Relaxed crystal structures

CdZnMo3O8 (P63mc), relaxed in r2SCAN+U:
{"group": "P6_3mc", "cell": {"a": 5.818, "c": 10.411}, "sites": [["Zn", "2b", "1/3", "2/3", 0], ["Cd", "2b", "1/3", "2/3", 0.4363], ["Mo", "6c", 0.1446, 0.8554, 0.699], ["O", "2a", 0, 0, 0.0615], ["O", "2b", "1/3", "2/3", 0.8071], ["O", "6c", 0.1597, 0.8403, 0.3116], ["O", "6c", 0.4935, 0.5065, 0.5946]]}

LiLuMo3O8 (P63mc), relaxed in r2SCAN+U:
{"group": "P6_3mc", "cell": {"a": 5.771, "c": 10.467}, "sites": [["Li", "2b", "1/3", "2/3", 0], ["Lu", "2b", "1/3", "2/3", 0.4346], ["Mo", "6c", 0.1468, 0.8532, 0.6918], ["O", "2a", 0, 0, 0.0554], ["O", "2b", "1/3", "2/3", 0.7924], ["O", "6c", 0.1635, 0.8365, 0.3053], ["O", "6c", 0.4899, 0.5101, 0.584]]}

LiLuMo3O8 (P63mc), relaxed in r2SCAN:
{"group": "P6_3mc", "cell": {"a": 5.761, "c": 10.469}, "sites": [["Li", "2b", "1/3", "2/3", 0], ["Lu", "2b", "1/3", "2/3", 0.436], ["Mo", "6c", 0.1467, 0.8533, 0.6928], ["O", "2a", 0, 0, 0.057], ["O", "2b", "1/3", "2/3", 0.7936], ["O", "6c", 0.1632, 0.8368, 0.3068], ["O", "6c", 0.4903, 0.5097, 0.5851]]}

LiIrMo3O8 (P63mc), relaxed in r2SCAN+U:
{"group": "P6_3mc", "cell": {"a": 5.732, "c": 9.893}, "sites": [["Li", "2b", "1/3", "2/3", 0], ["Ir", "2b", "1/3", "2/3", 0.4405], ["Mo", "6c", 0.1473, 0.8527, 0.7028], ["O", "2a", 0, 0, 0.0606], ["O", "2b", "1/3", "2/3", 0.8049], ["O", "6c", 0.1746, 0.8254, 0.3158], ["O", "6c", 0.4851, 0.5149, 0.5811]]}

AlHfMo3O8 (P63mc), relaxed in r2SCAN+U:
{"group": "P6_3mc", "cell": {"a": 6.039, "c": 9.868}, "sites": [["Al", "2b", "1/3", "2/3", 0], ["Hf", "2b", "1/3", "2/3", 0.4033], ["Mo", "6c", 0.1658, 0.8342, 0.6874], ["O", "2a", 0, 0, 0.0771], ["O", "2b", "1/3", "2/3", 0.8195], ["O", "6c", 0.1713, 0.8287, 0.2997], ["O", "6c", 0.5002, 0.4998, 0.5509]]}

ZnTaMo3O8 (P21), relaxed in r2SCAN+U:
{"group": "P2_1", "cell": {"a": 6.118, "b": 9.65, "c": 6.124, "beta": 119}, "sites": [["Zn", "2a", 0.1676, 0, 0.3278], ["Ta", "2a", 0.1675, 0.3985, 0.3277], ["Mo", "2a", 0.1713, 0.183, 0.8299], ["Mo", "2a", 0.3273, 0.6826, 0.659], ["Mo", "2a", 0.3452, 0.6846, 0.1601], ["O", "2a", 0.0139, 0.5456, 0.4821], ["O", "2a", 0.0237, 0.551, 0.0368], ["O", "2a", 0.1401, 0.8001, 0.8193], ["O", "2a", 0.1649, 0.7996, 0.3216], ["O", "2a", 0.3194, 0.3026, 0.6368], ["O", "2a", 0.3255, 0.2974, 0.1762], ["O", "2a", 0.4671, 0.5474, 0.4756], ["O", "2a", 0.4971, 0.0709, 0.015]]}

GaHfMo3O8 (P63mc), relaxed in r2SCAN+U:
{"group": "P6_3mc", "cell": {"a": 6.104, "c": 9.874}, "sites": [["Ga", "2b", "1/3", "2/3", 0], ["Hf", "2b", "1/3", "2/3", 0.3984], ["Mo", "6c", 0.1646, 0.8354, 0.6854], ["O", "2a", 0, 0, 0.0754], ["O", "2b", "1/3", "2/3", 0.8116], ["O", "6c", 0.172, 0.828, 0.2965], ["O", "6c", 0.4947, 0.5053, 0.5502]]}

GaRhMo3O8 (Cc), relaxed in r2SCAN+U:
{"group": "Cc", "cell": {"a": 6.001, "b": 10.306, "c": 9.747, "beta": 90.26}, "sites": [["Ga", "4a", 0, 0.1676, 0], ["Rh", "4a", 0.0045, 0.1642, 0.59], ["Mo", "4a", 0.2344, 0.4215, 0.8054], ["Mo", "4a", 0.2535, 0.0812, 0.3144], ["Mo", "4a", 0.4983, 0.166, 0.8143], ["O", "4a", 0.0029, 0.4996, 0.4334], ["O", "4a", 0.0108, 0.324, 0.708], ["O", "4a", 0.2393, 0.2461, 0.4521], ["O", "4a", 0.248, 0.0847, 0.6993], ["O", "4a", 0.2562, 0.2586, 0.9475], ["O", "4a", 0.2677, 0.4175, 0.2079], ["O", "4a", 0.4912, 0.4925, 0.946], ["O", "4a", 0.4956, 0.337, 0.6885]]}
